Relaxed structures from a DFT study of the Σ21 (4-21)[11-2] symmetric tilt grain boundary in diamond-cubic Si

They can include metastable forms and reference structures, such as a clean host or a free molecule. Learned potentials proposed many of the starting structures, and made any amorphous part.

One form of the boundary (Si104), relaxed in r2SCAN:
104
Lattice="6.6678 0 0 0 10.1852 0 0 0 31.2389" pbc="T T T"
Si 5.482 9.826 0.149
Si 1.045 0.352 0.38
Si 6.604 6.155 0.757
Si 2.165 6.887 1.02
Si 1.076 2.474 1.404
Si 3.306 3.194 1.708
Si 2.16 9.094 1.816
Si 4.354 9.833 2.227
Si 3.286 5.409 2.502
Si 5.499 6.153 2.859
Si 4.388 1.778 3.278
Si 6.641 2.443 3.503
Si 5.472 8.383 3.688
Si 1.037 9.131 3.83
Si 6.608 4.631 4.322
Si 2.161 5.382 4.57
Si 1.137 0.998 4.995
Si 2.137 7.632 5.188
Si 3.312 1.811 5.438
Si 4.24 8.377 5.709
Si 3.228 4.079 6.237
Si 5.524 4.607 6.416
Si 4.436 0.247 6.877
Si 0.161 0.204 6.996
Si 5.49 6.886 6.955
Si 0.825 8.104 6.991
Si 6.593 3.603 8.335
Si 2.055 4.63 8.287
Si 1.368 6.922 8.879
Si 6.661 1.332 9.063
Si 4.485 0.442 9.329
Si 5.695 6.866 9.254
Si 5.479 4.733 10.048
Si 3.27 4.049 10.226
Si 4.575 8.507 10.43
Si 2.416 7.644 10.799
Si 3.33 1.814 10.9
Si 1.123 1.13 11.185
Si 2.281 5.502 11.776
Si 0.046 4.763 12.034
Si 1.17 9.139 12.134
Si 5.637 8.416 12.506
Si 0.062 2.542 12.788
Si 4.484 1.84 13.007
Si 5.591 6.244 13.469
Si 3.387 5.493 13.819
Si 4.51 9.863 13.945
Si 2.287 9.142 14.231
Si 3.392 3.274 14.564
Si 1.169 2.544 14.888
Si 2.258 6.997 15.236
Si 0.044 6.247 15.546
Si 1.186 0.359 15.768
Si 5.623 9.833 16
Si 0.063 4.03 16.376
Si 4.503 3.298 16.639
Si 5.592 7.712 17.023
Si 3.362 6.992 17.328
Si 4.508 1.092 17.435
Si 2.314 0.352 17.847
Si 3.382 4.776 18.121
Si 1.169 4.032 18.478
Si 2.28 8.407 18.897
Si 0.027 7.742 19.122
Si 1.196 1.803 19.308
Si 5.631 1.054 19.449
Si 0.06 5.554 19.942
Si 4.507 4.803 20.189
Si 5.53 9.187 20.614
Si 4.531 2.553 20.808
Si 3.356 8.374 21.058
Si 2.428 1.808 21.329
Si 3.439 6.107 21.856
Si 1.143 5.578 22.036
Si 2.232 9.938 22.497
Si 5.843 2.081 22.61
Si 1.178 3.299 22.575
Si 6.507 9.981 22.615
Si 4.613 5.555 23.906
Si 0.074 6.583 23.955
Si 5.3 3.264 24.499
Si 0.007 8.854 24.683
Si 0.973 3.32 24.873
Si 2.183 9.743 24.948
Si 1.189 5.452 25.667
Si 3.398 6.136 25.845
Si 2.093 1.678 26.049
Si 4.251 2.541 26.419
Si 3.338 8.371 26.519
Si 5.545 9.055 26.805
Si 4.387 4.683 27.396
Si 6.621 5.423 27.654
Si 5.498 1.046 27.753
Si 1.03 1.769 28.125
Si 6.606 7.644 28.408
Si 2.184 8.345 28.627
Si 1.077 3.941 29.088
Si 3.281 4.692 29.438
Si 2.158 0.322 29.564
Si 4.381 1.043 29.85
Si 3.276 6.911 30.183
Si 5.498 7.641 30.508
Si 4.409 3.188 30.856
Si 6.624 3.939 31.165

One form of the boundary (Si104), relaxed in r2SCAN:
104
Lattice="6.6678 0 0 0 10.1852 0 0 0 31.0473" pbc="T T T"
Si 6.567 6.623 0.037
Si 2.112 7.354 0.421
Si 1.039 2.926 0.712
Si 3.246 3.665 1.113
Si 2.122 9.521 1.323
Si 4.341 0.054 1.627
Si 3.23 5.894 1.916
Si 5.465 6.617 2.128
Si 4.351 2.198 2.624
Si 6.597 2.915 2.787
Si 5.459 8.78 3.074
Si 0.992 9.552 3.364
Si 6.608 5.12 3.547
Si 2.114 5.912 4.007
Si 1.024 1.507 4.337
Si 3.229 2.196 4.753
Si 2.101 8.153 4.845
Si 4.308 8.786 5.123
Si 3.25 4.452 5.497
Si 5.525 5.106 5.592
Si 4.36 0.662 6.238
Si 6.548 1.525 6.403
Si 5.523 7.277 6.394
Si 0.903 8.328 6.845
Si 6.568 3.701 7.176
Si 2.075 4.511 7.545
Si 0.288 0.086 8.214
Si 1.333 6.639 8.32
Si 4.592 0.019 8.622
Si 5.637 6.574 8.608
Si 5.472 4.338 9.16
Si 3.271 3.644 9.424
Si 4.477 8.125 9.826
Si 3.454 1.42 10.162
Si 2.394 7.184 10.262
Si 1.264 0.573 10.387
Si 2.312 5.005 11.076
Si 0.053 4.299 11.184
Si 1.192 8.7 11.55
Si 0.12 2.061 11.93
Si 5.633 8.024 11.854
Si 4.544 1.41 12.29
Si 5.621 5.785 12.674
Si 3.432 5.022 13.111
Si 4.521 9.462 13.301
Si 2.318 8.697 13.613
Si 3.456 2.814 13.865
Si 1.214 2.088 14.064
Si 2.308 6.521 14.544
Si 0.077 5.785 14.757
Si 1.203 10.14 15.077
Si 5.643 9.436 15.35
Si 0.101 3.562 15.561
Si 4.556 2.831 15.945
Si 5.629 7.259 16.236
Si 3.422 6.52 16.637
Si 4.546 0.664 16.847
Si 2.327 10.131 17.15
Si 3.438 4.292 17.44
Si 1.203 3.568 17.651
Si 2.317 7.987 18.148
Si 0.071 7.27 18.31
Si 1.209 1.406 18.598
Si 5.676 0.633 18.888
Si 0.06 5.065 19.071
Si 4.554 4.273 19.531
Si 5.643 8.678 19.86
Si 3.439 7.99 20.277
Si 4.567 2.032 20.368
Si 2.36 1.399 20.647
Si 3.418 5.733 21.02
Si 1.143 5.079 21.115
Si 2.307 9.523 21.762
Si 1.144 2.908 21.917
Si 0.12 8.661 21.926
Si 5.765 1.858 22.369
Si 0.1 6.484 22.7
Si 4.593 5.674 23.069
Si 6.379 10.099 23.738
Si 5.335 3.546 23.844
Si 1.03 3.612 24.132
Si 2.076 10.166 24.146
Si 1.195 5.847 24.683
Si 3.397 6.541 24.947
Si 2.19 2.06 25.349
Si 3.214 8.766 25.686
Si 4.274 3.001 25.786
Si 5.403 9.612 25.911
Si 4.356 5.181 26.6
Si 6.615 5.886 26.707
Si 5.476 1.486 27.073
Si 1.034 2.161 27.377
Si 6.547 8.124 27.453
Si 2.124 8.775 27.813
Si 1.047 4.4 28.198
Si 3.235 5.163 28.635
Si 2.147 0.723 28.825
Si 4.35 1.488 29.137
Si 3.212 7.372 29.388
Si 5.454 8.097 29.587
Si 4.36 3.664 30.068
Si 6.591 4.4 30.28
Si 5.465 0.045 30.6
Si 1.025 0.75 30.873

One form of the boundary (Si104), relaxed in r2SCAN:
104
Lattice="6.6678 0 0 0 10.1852 0 0 0 31.1919" pbc="T T T"
Si 2.212 9.818 0.208
Si 4.433 0.356 0.486
Si 3.329 6.226 0.666
Si 5.537 6.98 1.004
Si 4.445 2.546 1.367
Si 0.013 3.251 1.654
Si 5.533 9.127 2.008
Si 1.09 9.848 2.256
Si 0.004 5.463 2.404
Si 2.204 6.228 2.746
Si 1.12 1.815 3.197
Si 3.349 2.564 3.481
Si 2.207 8.403 3.69
Si 4.367 9.139 4.08
Si 3.329 4.805 4.241
Si 5.592 5.468 4.454
Si 4.419 1.12 5.054
Si 0.002 1.754 5.3
Si 5.599 7.629 5.368
Si 1.086 8.548 5.721
Si 6.622 3.961 5.964
Si 2.112 4.795 6.254
Si 1.177 0.43 6.913
Si 3.371 1.289 7.216
Si 1.336 6.806 7.187
Si 5.627 6.75 7.536
Si 3.262 3.593 7.92
Si 5.455 4.431 7.951
Si 4.514 0.111 8.957
Si 0.255 0.199 9.133
Si 4.389 7.954 9.066
Si 2.307 6.951 9.231
Si 2.243 4.657 9.82
Si 6.63 4.056 10.012
Si 1.003 8.454 10.449
Si 0.006 1.843 10.851
Si 5.574 7.599 10.998
Si 4.502 1.002 11.203
Si 5.554 5.373 11.653
Si 3.326 4.649 11.902
Si 4.467 9.129 12.339
Si 2.211 8.447 12.494
Si 3.336 2.449 12.697
Si 1.114 1.784 12.968
Si 2.214 6.199 13.332
Si 0.016 5.422 13.711
Si 1.103 9.843 14.008
Si 5.568 9.105 14.367
Si 0.027 3.211 14.512
Si 4.464 2.488 14.786
Si 5.551 6.906 15.176
Si 3.32 6.183 15.44
Si 4.455 0.367 15.804
Si 2.235 9.829 16.082
Si 3.339 3.959 16.262
Si 1.131 3.205 16.6
Si 2.223 7.639 16.963
Si 6.655 6.934 17.25
Si 1.135 1.058 17.604
Si 5.578 0.337 17.852
Si 6.664 4.722 18
Si 4.464 3.957 18.342
Si 5.548 8.37 18.793
Si 3.319 7.621 19.077
Si 4.461 1.782 19.286
Si 2.301 1.046 19.676
Si 3.339 5.38 19.837
Si 1.076 4.718 20.05
Si 2.249 9.065 20.65
Si 6.666 8.431 20.896
Si 1.069 2.556 20.963
Si 5.582 1.637 21.317
Si 0.045 6.224 21.56
Si 4.556 5.39 21.849
Si 5.491 9.755 22.509
Si 5.332 3.379 22.783
Si 3.296 8.897 22.812
Si 1.041 3.435 23.132
Si 1.213 5.754 23.547
Si 3.406 6.593 23.516
Si 2.154 10.075 24.553
Si 2.279 2.232 24.662
Si 6.413 9.987 24.729
Si 4.361 3.234 24.827
Si 4.425 5.528 25.416
Si 0.038 6.129 25.608
Si 5.664 1.731 26.045
Si 6.662 8.342 26.447
Si 1.094 2.586 26.594
Si 2.165 9.183 26.799
Si 1.114 4.812 27.249
Si 3.342 5.536 27.498
Si 2.201 1.057 27.935
Si 4.457 1.739 28.09
Si 3.332 7.737 28.293
Si 5.554 8.401 28.564
Si 4.454 3.987 28.928
Si 6.652 4.763 29.307
Si 5.565 0.342 29.604
Si 1.1 1.081 29.963
Si 6.641 6.975 30.108
Si 2.204 7.697 30.382
Si 1.117 3.279 30.772
Si 3.348 4.003 31.036

One form of the boundary (Si224), relaxed in r2SCAN:
224
Lattice="6.6678 10.1852 0 -6.6678 10.1852 0 0 0 33.4068" pbc="T T T"
Si -0.121 19.086 0.126
Si -0.14 8.895 0.205
Si -1.237 4.53 0.442
Si -1.245 14.706 0.485
Si 0.991 15.444 0.699
Si 0.963 5.279 0.862
Si -0.086 0.917 0.977
Si -0.118 11.093 1.079
Si 2.114 11.823 1.23
Si -4.541 11.791 1.388
Si 0.984 17.618 1.604
Si 0.945 7.478 1.746
Si -3.462 8.147 1.903
Si 3.196 8.169 1.938
Si 2.105 13.966 2.18
Si 2.083 3.773 2.346
Si -2.335 4.507 2.552
Si -2.36 14.72 2.588
Si 3.253 10.391 2.665
Si -3.417 10.299 2.836
Si 5.459 11.12 3.014
Si -1.252 11.11 3.158
Si -2.346 6.71 3.389
Si 4.329 6.742 3.418
Si -0.103 17.631 3.696
Si -0.165 7.507 3.852
Si -1.243 3.034 4.084
Si -1.326 13.258 4.133
Si 0.921 13.868 4.222
Si -0.013 19.899 4.429
Si 0.975 3.724 4.483
Si -0.106 9.769 4.697
Si 2.154 10.442 4.684
Si -4.467 10.308 4.925
Si 0.944 15.997 5.068
Si 1 5.981 5.242
Si -3.533 6.516 5.382
Si 3.203 6.785 5.473
Si 2.092 12.523 5.748
Si -4.541 12.394 6.014
Si 3.337 9.031 6.083
Si 4.301 13.139 6.194
Si -2.419 13.419 6.301
Si -4.253 8.489 6.414
Si 5.543 9.704 6.443
Si -2.306 5.166 6.927
Si -0.584 10.311 7.002
Si -2.393 15.671 7.083
Si -0.088 16.085 7.164
Si -0.136 6.033 7.276
Si 0.252 18.365 7.481
Si 1.247 11.647 7.764
Si 4.904 11.519 7.862
Si -0.763 8.226 8.011
Si 2.964 10.156 8.074
Si -2.048 11.879 8.054
Si -3.062 8.119 8.345
Si -4.364 11.646 8.388
Si -3.372 5.846 8.884
Si 3.206 6.187 9.106
Si 1.081 15.246 9.059
Si 1.087 5.149 9.16
Si 2.573 8.519 9.641
Si -4.285 9.57 9.638
Si 1.071 12.989 9.75
Si 0.296 18.735 9.798
Si 1.231 2.896 9.901
Si 0.25 8.486 10.042
Si -0.948 1.972 10.067
Si -1.079 12.235 10.227
Si 0.101 16.586 10.698
Si -2.2 5.637 10.92
Si 0.028 6.339 10.852
Si -2.138 15.888 10.999
Si 5.721 10.031 11.137
Si -0.909 10.111 11.28
Si -2.14 3.395 11.622
Si 3.562 9.189 11.629
Si -3.129 9.415 11.633
Si -2.154 13.668 11.775
Si 2.296 12.864 11.88
Si -4.381 12.986 12.054
Si -3.251 7.147 12.383
Si 3.489 7.06 12.595
Si 1.226 16.548 12.73
Si 1.239 6.362 12.837
Si 2.358 10.737 12.939
Si -4.317 10.831 13.044
Si -6.523 10.017 13.245
Si 0.154 10.052 13.358
Si 1.25 14.327 13.5
Si 1.211 4.177 13.633
Si -1.031 3.433 13.775
Si -0.99 13.655 13.868
Si 0.103 7.857 14.231
Si 0.108 18.018 14.172
Si -2.12 7.106 14.439
Si 4.596 7.074 14.628
Si 5.687 11.466 14.735
Si -0.974 11.5 14.827
Si 3.467 10.75 15.039
Si -3.207 10.793 15.101
Si -2.113 4.906 15.301
Si -2.071 15.067 15.459
Si 2.334 14.361 15.624
Si 2.347 4.185 15.705
Si -3.234 8.57 15.89
Si 3.441 8.582 16.006
Si 1.223 18.015 16.224
Si 1.227 7.845 16.296
Si 2.354 12.195 16.537
Si -4.318 12.209 16.594
Si 0.121 1.284 16.829
Si 0.14 11.476 16.908
Si 1.237 15.841 17.145
Si 1.245 5.665 17.188
Si -0.991 4.926 17.402
Si -0.963 15.091 17.566
Si 0.086 19.453 17.68
Si 0.118 9.277 17.782
Si -2.114 8.547 17.933
Si 4.541 8.58 18.092
Si -0.984 2.753 18.308
Si -0.945 12.893 18.449
Si -3.196 12.202 18.642
Si 3.462 12.224 18.607
Si -2.105 6.404 18.883
Si -2.083 16.597 19.049
Si 2.36 5.65 19.292
Si 2.335 15.863 19.255
Si -3.253 9.98 19.368
Si 3.417 10.071 19.539
Si -5.459 9.25 19.718
Si 1.252 9.261 19.861
Si -4.329 13.628 20.121
Si 2.346 13.66 20.093
Si 0.103 2.74 20.399
Si 0.165 12.864 20.555
Si 1.326 7.113 20.836
Si 1.243 17.336 20.787
Si -0.921 6.503 20.926
Si 0.013 0.472 21.132
Si -0.975 16.646 21.187
Si -2.154 9.928 21.388
Si 0.106 10.602 21.4
Si 4.467 10.063 21.629
Si -0.944 4.374 21.771
Si -1 14.389 21.946
Si 3.533 13.855 22.085
Si -3.203 13.585 22.176
Si -2.092 7.847 22.451
Si 4.541 7.976 22.717
Si -3.337 11.339 22.786
Si -4.301 7.231 22.897
Si 2.419 6.951 23.004
Si -5.543 10.666 23.146
Si 4.253 11.881 23.117
Si 2.306 15.205 23.63
Si 0.584 10.06 23.705
Si 2.393 4.7 23.787
Si 0.088 4.286 23.867
Si 0.136 14.338 23.979
Si -0.252 2.005 24.184
Si -1.247 8.723 24.468
Si -4.904 8.852 24.566
Si 0.763 12.145 24.715
Si 2.048 8.492 24.757
Si -2.964 10.214 24.778
Si 3.062 12.251 25.048
Si 4.364 8.724 25.092
Si 3.372 14.524 25.588
Si -1.081 5.124 25.762
Si -3.206 14.184 25.809
Si -1.087 15.222 25.863
Si 4.285 10.801 26.341
Si -2.573 11.851 26.345
Si -0.296 1.636 26.501
Si -1.071 7.382 26.453
Si -1.231 17.474 26.604
Si -0.25 11.885 26.746
Si 0.948 18.399 26.77
Si 1.079 8.136 26.93
Si -0.101 3.784 27.402
Si -0.028 14.032 27.556
Si 2.2 14.734 27.623
Si 2.138 4.482 27.702
Si -5.721 10.34 27.841
Si 0.909 10.259 27.984
Si 3.129 10.955 28.336
Si -3.562 11.182 28.332
Si 2.14 16.975 28.326
Si 2.154 6.702 28.478
Si -2.296 7.506 28.583
Si 4.381 7.385 28.758
Si 3.251 13.223 29.086
Si -3.489 13.31 29.299
Si -1.226 3.822 29.433
Si -1.239 14.008 29.541
Si -2.358 9.634 29.642
Si 4.317 9.539 29.747
Si 6.523 10.353 29.948
Si -0.154 10.318 30.062
Si -1.25 6.044 30.204
Si -1.211 16.194 30.336
Si 1.031 16.938 30.478
Si 0.99 6.715 30.572
Si -0.108 2.353 30.876
Si -0.103 12.514 30.935
Si 2.12 13.265 31.142
Si -4.596 13.297 31.331
Si -5.687 8.904 31.438
Si 0.974 8.871 31.53
Si -3.467 9.62 31.742
Si 3.207 9.577 31.804
Si 2.113 15.465 32.005
Si 2.071 5.304 32.162
Si -2.334 6.009 32.328
Si -2.347 16.185 32.408
Si 3.234 11.801 32.593
Si -3.441 11.789 32.709
Si -1.223 2.356 32.927
Si -1.227 12.526 32.999
Si -2.354 8.176 33.24
Si 4.318 8.161 33.298

The cleaved cell (Si104), relaxed in r2SCAN:
104
Lattice="6.6678 0 0 0 10.1852 0 0 0 44.2389" pbc="T T F"
Si 6.471 3.4 6.808
Si 1.396 7.018 7.284
Si 1.569 4.685 7.519
Si 4.435 0.437 7.958
Si 5.941 6.951 8.08
Si 6.419 1.551 8.234
Si 5.499 4.737 8.511
Si 3.312 4.038 8.896
Si 4.56 8.533 9.081
Si 2.376 7.637 9.356
Si 3.433 1.818 9.62
Si 1.226 1.089 9.966
Si 2.264 5.523 10.41
Si 0.016 4.779 10.617
Si 1.198 9.078 10.82
Si 5.653 8.368 11.165
Si 0.08 2.569 11.476
Si 4.513 1.848 11.729
Si 5.597 6.216 12.129
Si 3.386 5.48 12.472
Si 4.527 9.84 12.602
Si 2.31 9.105 12.91
Si 3.412 3.275 13.266
Si 1.191 2.558 13.578
Si 2.272 6.969 13.917
Si 0.054 6.224 14.212
Si 1.196 0.348 14.42
Si 5.639 9.812 14.661
Si 0.079 4.024 15.073
Si 4.52 3.3 15.336
Si 5.606 7.694 15.692
Si 3.378 6.971 16.006
Si 4.52 1.078 16.097
Si 2.325 0.344 16.506
Si 3.399 4.765 16.819
Si 1.188 4.02 17.169
Si 2.292 8.398 17.563
Si 0.043 7.729 17.792
Si 1.209 1.785 17.98
Si 5.644 1.037 18.115
Si 0.077 5.543 18.626
Si 4.527 4.79 18.878
Si 5.545 9.171 19.286
Si 4.546 2.536 19.479
Si 3.368 8.36 19.729
Si 2.442 1.792 20.002
Si 3.454 6.094 20.535
Si 1.161 5.562 20.718
Si 2.248 9.924 21.173
Si 5.855 2.065 21.284
Si 1.191 3.28 21.253
Si 6.522 9.966 21.287
Si 4.627 5.545 22.581
Si 0.088 6.569 22.631
Si 5.309 3.249 23.172
Si 0.022 8.841 23.355
Si 0.985 3.298 23.554
Si 2.196 9.729 23.625
Si 1.207 5.436 24.336
Si 3.411 6.13 24.516
Si 2.103 1.656 24.741
Si 4.263 2.525 25.095
Si 3.354 8.362 25.198
Si 5.561 9.047 25.477
Si 4.403 4.676 26.056
Si 6.637 5.408 26.317
Si 5.508 1.037 26.44
Si 1.041 1.748 26.827
Si 6.628 7.628 27.069
Si 2.199 8.337 27.309
Si 1.093 3.933 27.754
Si 3.293 4.694 28.09
Si 2.164 0.3 28.284
Si 4.39 1.032 28.54
Si 3.295 6.904 28.859
Si 5.521 7.626 29.162
Si 4.421 3.201 29.503
Si 6.636 3.93 29.825
Si 5.497 9.796 30.061
Si 1.053 0.324 30.36
Si 6.63 6.145 30.65
Si 2.187 6.862 30.94
Si 1.093 2.487 31.316
Si 3.314 3.23 31.582
Si 2.163 9.038 31.803
Si 4.368 9.789 32.132
Si 3.293 5.422 32.468
Si 5.522 6.152 32.752
Si 4.431 1.77 33.049
Si 6.648 2.464 33.407
Si 5.456 8.352 33.638
Si 1.036 9.086 33.855
Si 0.005 4.663 34.253
Si 2.215 5.388 34.587
Si 1.158 1.028 34.879
Si 3.345 1.925 35.137
Si 2.093 7.596 35.353
Si 4.274 8.305 35.742
Si 5.201 5.122 35.99
Si 4.719 0.338 36.151
Si 3.211 4.014 36.258
Si 0.351 8.245 36.723
Si 0.173 0.398 36.945
Si 5.253 6.96 37.431

The cleaved cell (Si104), relaxed in r2SCAN with forces of up to 0.17 eV/Å left:
104
Lattice="6.6678 0 0 0 10.1852 0 0 0 44.2389" pbc="T T F"
Si 1.661 4.126 7.038
Si 5.435 6.593 7.1
Si 0.994 6.366 7.487
Si 6.663 2.407 7.754
Si 5.099 0.611 8.394
Si 5.617 4.539 8.436
Si 4.655 8.335 8.623
Si 3.286 3.983 8.714
Si 2.347 7.64 8.992
Si 3.367 1.792 9.496
Si 0.981 1.214 9.656
Si 2.28 5.544 10.185
Si 1.125 9.115 10.444
Si 0.049 4.775 10.509
Si 5.6 8.359 10.816
Si 0.068 2.589 11.354
Si 4.495 1.866 11.577
Si 5.585 6.257 11.911
Si 3.376 5.532 12.25
Si 4.509 9.823 12.317
Si 2.262 9.145 12.574
Si 3.383 3.325 13.062
Si 1.179 2.574 13.411
Si 2.244 7.029 13.66
Si 0.038 6.271 13.99
Si 1.182 0.347 14.168
Si 5.613 9.818 14.393
Si 0.057 4.068 14.858
Si 4.501 3.339 15.117
Si 5.585 7.727 15.469
Si 4.501 1.098 15.834
Si 3.35 7.016 15.759
Si 2.308 0.355 16.256
Si 3.371 4.809 16.583
Si 1.165 4.06 16.945
Si 2.274 8.426 17.335
Si 0.024 7.763 17.565
Si 1.188 1.81 17.723
Si 5.62 1.063 17.86
Si 0.054 5.578 18.399
Si 4.502 4.828 18.641
Si 5.524 9.207 19.05
Si 4.523 2.567 19.226
Si 3.35 8.39 19.498
Si 2.418 1.821 19.75
Si 3.434 6.125 20.304
Si 1.14 5.596 20.484
Si 2.227 9.958 20.934
Si 5.829 2.102 21.039
Si 1.169 3.31 21.007
Si 6.501 10.004 21.049
Si 4.61 5.577 22.345
Si 0.067 6.606 22.389
Si 5.29 3.281 22.935
Si 6.666 8.878 23.117
Si 0.969 3.326 23.31
Si 2.175 9.761 23.389
Si 1.189 5.468 24.084
Si 3.391 6.163 24.277
Si 2.086 1.687 24.503
Si 4.244 2.561 24.864
Si 3.33 8.392 24.965
Si 5.537 9.082 25.239
Si 4.382 4.716 25.822
Si 6.619 5.443 26.06
Si 5.49 1.071 26.21
Si 1.027 1.775 26.591
Si 6.603 7.657 26.824
Si 2.175 8.362 27.08
Si 1.079 3.97 27.488
Si 3.271 4.732 27.86
Si 2.153 0.325 28.049
Si 4.376 1.063 28.315
Si 3.258 6.938 28.654
Si 5.496 7.647 28.915
Si 4.404 3.241 29.27
Si 6.622 3.975 29.547
Si 5.493 9.809 29.819
Si 1.047 0.341 30.124
Si 6.59 6.172 30.411
Si 2.137 6.91 30.75
Si 1.094 2.528 31.003
Si 3.303 3.254 31.354
Si 2.144 9.097 31.63
Si 4.382 9.789 31.893
Si 3.245 5.449 32.263
Si 5.472 6.192 32.5
Si 4.442 1.769 32.78
Si 6.644 2.53 33.056
Si 5.475 8.358 33.424
Si 1.029 9.083 33.709
Si 6.534 4.698 33.979
Si 2.106 5.425 34.386
Si 1.137 1.15 34.579
Si 3.444 1.641 34.875
Si 2.091 7.653 35.271
Si 4.321 8.355 35.517
Si 3.119 3.76 35.8
Si 5.563 4.483 36.164
Si 5.874 6.892 36.484
Si 4.284 0.27 36.627
Si 6.643 0.471 36.656
Si 0.764 2.742 36.704
Si 0.874 8.333 37.201
